Relaxed crystal structures

K2BeO2 (P21/c), relaxed in r2SCAN+rVV10:
{"group": "P2_1/c", "cell": {"a": 7.056, "b": 5.648, "c": 10.605, "beta": 132.62}, "sites": [["K", "4e", 0.1661, 0.066, 0.2607], ["K", "4e", 0.2469, 0.6639, 0.1094], ["Be", "4e", 0.4007, 0.0835, 0.0255], ["O", "4e", 0.2519, 0.2028, 0.0602], ["O", "4e", 0.3249, 0.6408, 0.4083]]}

K2ZnO2 (Ibam), relaxed in r2SCAN+rVV10:
{"group": "Ibam", "cell": {"a": 5.909, "b": 10.389, "c": 5.339}, "sites": [["Zn", "4a", 0, 0, 0.25], ["O", "8j", 0.1867, 0.0963, 0], ["K", "8j", 0.1364, 0.3474, 0]]}

K2SnO2 (P212121), relaxed in r2SCAN+rVV10:
{"group": "P2_12_12_1", "cell": {"a": 5.516, "b": 7.175, "c": 10.687}, "sites": [["Sn", "4a", 0.0091, 0.3908, 0.9387], ["O", "4a", 0.3742, 0.3182, -0.053], ["O", "4a", 1.0123, 0.5917, 0.0687], ["K", "4a", 0.5071, 0.6137, 0.0846], ["K", "4a", 0.002, 0.3678, 0.2653]]}

K2GeO2 (P212121), relaxed in r2SCAN+rVV10:
{"group": "P2_12_12_1", "cell": {"a": 5.342, "b": 6.882, "c": 10.281}, "sites": [["Ge", "4a", -0.0021, 0.3907, 0.9447], ["O", "4a", 0.3297, 0.2935, 0.9476], ["O", "4a", 0.0195, 0.5864, 0.0598], ["K", "4a", 0.5115, 0.5977, 0.092], ["K", "4a", 0.0118, 0.3751, 0.2727]]}

Na2SnO2 (P212121), relaxed in r2SCAN+rVV10:
{"group": "P2_12_12_1", "cell": {"a": 5.071, "b": 6.572, "c": 9.59}, "sites": [["Sn", "4a", 0.0171, 0.3996, 0.927], ["O", "4a", 0.4225, 0.3421, 0.9443], ["O", "4a", 0.0012, 0.6082, 0.0801], ["Na", "4a", 0.506, 0.624, 0.0793], ["Na", "4a", -0.0095, 0.3709, 0.2594]]}

Na2SnO2 (C2/c), relaxed in r2SCAN+rVV10:
{"group": "C2/c", "cell": {"a": 18.214, "b": 6.73, "c": 5.716, "beta": 113.47}, "sites": [["Sn", "8f", 0.1579, 0.1334, 0.1309], ["O", "8f", 0.0972, 0.0963, 0.7342], ["O", "8f", 0.0879, 0.3502, 0.1711], ["Na", "8f", 0.1488, 0.3741, 0.6077], ["Na", "4e", 0, 0.1294, 0.25], ["Na", "4e", 0, 0.6104, 0.25]]}

Rb2SnO2 (P212121), relaxed in r2SCAN+rVV10:
{"group": "P2_12_12_1", "cell": {"a": 5.711, "b": 7.421, "c": 11.132}, "sites": [["Sn", "4a", 0.0053, 0.3878, 0.9411], ["O", "4a", 0.3536, 0.3058, 0.9489], ["O", "4a", 0.0173, 0.5854, 0.063], ["Rb", "4a", 0.51, 0.608, 0.0867], ["Rb", "4a", 0.0073, 0.3658, 0.2664]]}

Li2SnO2 (C2/c), relaxed in r2SCAN+rVV10:
{"group": "C2/c", "cell": {"a": 16.301, "b": 6.122, "c": 5.335, "beta": 115.39}, "sites": [["Sn", "8f", 0.1691, 0.1488, 0.1489], ["O", "8f", 0.0939, 0.1084, 0.7197], ["O", "8f", 0.0823, 0.3697, 0.1836], ["Li", "8f", 0.1231, 0.3728, 0.5776], ["Li", "4e", 0, 0.1195, 0.25], ["Li", "4e", 0, 0.6057, 0.25]]}

Na2SnO2 (P21/c), relaxed in r2SCAN+rVV10:
{"group": "P2_1/c", "cell": {"a": 9.114, "b": 6.693, "c": 5.714, "beta": 113.21}, "sites": [["Sn", "4e", 0.3118, 0.3795, 0.1299], ["O", "4e", 0.1868, 0.3501, 0.7312], ["O", "4e", 0.1803, 0.6013, 0.1802], ["Na", "4e", 0.3024, 0.6249, 0.6119], ["Na", "4e", -0.0075, 0.3755, 0.252]]}

Na2SnO2 (P21/c), relaxed in r2SCAN+rVV10:
{"group": "P2_1/c", "cell": {"a": 5.898, "b": 5.935, "c": 13.491, "beta": 134.03}, "sites": [["Sn", "4e", 0.3819, 0.9686, 0.0788], ["O", "4e", 0.0525, 0.2168, -0.0235], ["O", "4e", 0.2614, 0.8349, 0.9054], ["Na", "4e", -0.0232, 0.5637, 0.895], ["Na", "4e", 0.8303, 1.0885, 0.7582]]}
